Relaxed structures: I4/mcm Ba3SiO5(001) on P42/nmc ZrO2(001)

1 cell of Ba3SiO5(001) on 4 of ZrO2(001), with [100] along [100]; the film is strained by −0.8% and −0.8% in the plane and +0.9% along its normal. The learned potential PET-MAD placed the film on the substrate, for up to three pairs of terminations. DFT then relaxed up to 6 Å on each side of the interface, with the rest of the substrate held and the rest of the film rigid, and the same atoms of each slab alone.

The interface (24 Ba, 96 O, 8 Si and 28 Zr atoms), relaxed in r2SCAN+rVV10:
156
Lattice="7.1917 0 0 0 7.1917 0 0 0 56" pbc="T T F"
O 1.779 0.008 6.893
O 5.375 0.008 6.893
O 1.779 3.603 6.893
O 5.375 3.603 6.893
Zr 1.781 1.804 7.841
Zr 5.377 1.804 7.841
Zr 1.781 5.4 7.841
Zr 5.377 5.4 7.841
O 3.58 1.808 8.778
O 7.176 1.808 8.778
O 3.58 5.404 8.778
O 7.176 5.404 8.778
O 1.781 0.009 9.51
O 5.377 0.009 9.51
O 1.781 3.605 9.51
O 5.377 3.605 9.51
Zr 3.577 0.001 10.481
Zr 7.173 0.001 10.481
Zr 3.577 3.597 10.481
Zr 7.173 3.597 10.481
O 3.589 1.799 11.486
O 7.185 1.799 11.486
O 3.589 5.395 11.486
O 7.185 5.395 11.486
O 1.796 0 12.091
O 5.392 0 12.091
O 1.796 3.596 12.091
O 5.392 3.596 12.091
Zr 1.798 1.798 13.1
Zr 5.394 1.798 13.1
Zr 1.798 5.394 13.1
Zr 5.394 5.394 13.1
O 0 1.798 14.141
O 3.596 1.798 14.141
O 0 5.394 14.141
O 3.596 5.394 14.141
O 1.798 0 14.66
O 5.394 0 14.66
O 1.798 3.596 14.66
O 5.394 3.596 14.66
Zr 0 0 15.701
Zr 3.596 0 15.701
Zr 0 3.596 15.701
Zr 3.596 3.596 15.701
O 0 1.798 16.742
O 3.596 1.798 16.742
O 0 5.394 16.742
O 3.596 5.394 16.742
O 1.798 0 17.26
O 5.394 0 17.26
O 1.798 3.596 17.26
O 5.394 3.596 17.26
Zr 1.798 1.798 18.301
Zr 5.394 1.798 18.301
Zr 1.798 5.394 18.301
Zr 5.394 5.394 18.301
O 0 1.922 19.301
O 0 5.32 19.302
O 3.595 5.533 19.317
O 3.6 1.729 19.354
O 5.449 0.029 19.772
O 1.724 0.038 19.949
O 1.885 3.612 19.877
O 5.294 3.637 20.028
Zr 3.655 0.006 20.796
Zr 0.053 3.584 20.797
Zr 7.123 7.158 20.95
Zr 3.565 3.588 21.152
O 7.059 5.31 21.829
O 6.845 1.86 21.88
O 3.322 5.504 21.968
O 3.408 1.681 22.06
O 5.313 7.092 22.297
O 1.628 3.572 22.478
O 1.291 0.028 22.737
O 4.814 3.625 22.971
Zr 1.362 5.367 23.447
Zr 5.336 1.672 23.469
Zr 1.513 1.85 23.562
Zr 4.906 5.614 23.698
O 6.959 2.17 24.517
O 6.857 5.26 24.535
O 4.834 0.194 24.74
O 2.985 5.351 24.653
O 2.47 1.99 25.196
Ba 0.778 3.764 26.601
Ba 3.196 7.16 26.688
O 2.757 4.372 28.399
O 1.05 6.363 28.355
O 4.625 0.908 28.541
O 6.595 2.853 28.469
Si 5.617 1.897 29.37
Si 1.945 5.423 29.352
Ba 5.624 5.494 29.451
Ba 1.999 1.889 29.578
O 2.935 6.33 30.32
O 6.55 0.989 30.407
O 4.712 2.834 30.403
O 1.006 4.599 30.437
Ba 4.32 0.589 32.176
O 2.013 1.884 32.166
Ba 6.865 3.183 32.215
Ba 3.297 4.207 32.197
O 5.588 5.499 32.157
Ba 0.705 6.765 32.211
O 6.486 0.937 34.058
O 4.695 2.842 34.059
O 1.052 4.588 34.055
O 2.947 6.384 34.062
Si 5.593 1.891 35.048
Si 1.997 5.485 35.05
Ba 5.591 5.487 35.046
Ba 1.996 1.89 35.051
O 4.642 0.997 36.041
O 6.544 2.787 36.037
O 2.894 4.537 36.041
O 1.094 6.433 36.037
Ba 6.902 0.588 37.885
O 1.996 1.89 37.885
Ba 4.285 3.188 37.886
Ba 0.695 4.179 37.884
O 5.591 5.486 37.886
Ba 3.295 6.797 37.885
O 4.648 0.992 39.728
O 6.543 2.788 39.735
O 2.89 4.533 39.73
O 1.1 6.438 39.731
Ba 1.995 1.891 40.718
Si 5.592 1.889 40.722
Si 1.997 5.486 40.72
Ba 5.592 5.486 40.724
O 6.49 0.941 41.714
O 4.69 2.837 41.709
O 1.046 4.593 41.713
O 2.948 6.383 41.709
Ba 4.291 0.583 43.556
O 1.995 1.89 43.558
Ba 6.891 3.201 43.557
Ba 3.306 4.184 43.557
O 5.592 5.486 43.557
Ba 0.689 6.784 43.558
O 6.451 0.915 45.376
O 4.724 2.87 45.392
O 1.026 4.615 45.383
O 2.967 6.348 45.386
Ba 1.993 1.893 46.32
Ba 5.589 5.491 46.281
Si 5.592 1.887 46.39
Si 1.993 5.485 46.416
O 2.874 4.43 47.306
O 1.106 6.544 47.294
O 4.599 1.056 47.388
O 6.591 2.708 47.389
Ba 6.759 0.22 49.02
Ba 4.431 3.554 49.01
O 5.603 5.479 49.089

The strained slab of I4/mcm Ba3SiO5(001) alone (24 Ba, 40 O and 8 Si atoms), relaxed in r2SCAN+rVV10:
72
Lattice="7.1917 0 0 0 7.1917 0 0 0 35.84" pbc="T T F"
O 1.983 1.89 6.699
Ba 0.8 3.845 6.787
Ba 3.159 7.125 6.798
O 0.941 6.24 8.333
O 3.012 4.707 8.353
O 4.715 0.829 8.458
O 6.452 2.965 8.469
Si 5.583 1.893 9.347
Si 1.978 5.487 9.353
Ba 5.581 5.49 9.446
Ba 1.99 1.905 9.486
O 2.787 6.52 10.346
O 6.573 1.049 10.375
O 4.591 2.732 10.379
O 1.172 4.476 10.371
O 5.578 5.491 12.083
Ba 4.284 0.609 12.198
Ba 6.874 3.179 12.198
Ba 3.279 4.189 12.214
Ba 0.69 6.793 12.211
O 1.985 1.896 12.289
O 6.473 0.942 14.056
O 4.683 2.847 14.057
O 1.039 4.592 14.053
O 2.935 6.389 14.06
Ba 1.983 1.895 15.049
Si 5.58 1.895 15.046
Si 1.984 5.49 15.048
Ba 5.578 5.492 15.044
O 4.629 1.002 16.038
O 6.531 2.792 16.035
O 2.881 4.542 16.039
O 1.081 6.438 16.035
Ba 6.889 0.593 17.883
O 1.983 1.895 17.883
Ba 4.273 3.193 17.884
Ba 0.683 4.184 17.882
O 5.578 5.49 17.884
Ba 3.282 6.801 17.882
O 4.635 0.997 19.725
O 6.531 2.793 19.733
O 2.877 4.537 19.728
O 1.087 6.443 19.729
Ba 1.982 1.896 20.716
Si 5.58 1.894 20.72
Si 1.984 5.491 20.718
Ba 5.579 5.491 20.721
O 6.477 0.946 21.712
O 4.677 2.842 21.707
O 1.033 4.597 21.711
O 2.935 6.388 21.707
Ba 4.279 0.588 23.554
O 1.982 1.895 23.556
Ba 6.878 3.206 23.555
Ba 3.293 4.188 23.555
O 5.579 5.491 23.555
Ba 0.677 6.789 23.556
O 6.439 0.92 25.373
O 4.711 2.875 25.39
O 1.013 4.62 25.381
O 2.954 6.353 25.384
Ba 1.981 1.898 26.317
Ba 5.577 5.496 26.279
Si 5.579 1.892 26.388
Si 1.98 5.489 26.414
O 2.861 4.434 27.304
O 1.093 6.548 27.292
O 4.586 1.061 27.386
O 6.578 2.713 27.387
Ba 6.746 0.225 29.018
Ba 4.418 3.559 29.008
O 5.59 5.483 29.087
